Relaxed crystal structures

Sc3PtZn2 (P-3m1), relaxed in r2SCAN:
{"group": "P-3m1", "cell": {"a": 4.673, "c": 5.73}, "sites": [["Sc", "1a", 0, 0, 0], ["Sc", "2d", "1/3", "2/3", 0.3411], ["Pt", "1b", 0, 0, 0.5], ["Zn", "2d", "1/3", "2/3", 0.8479]]}
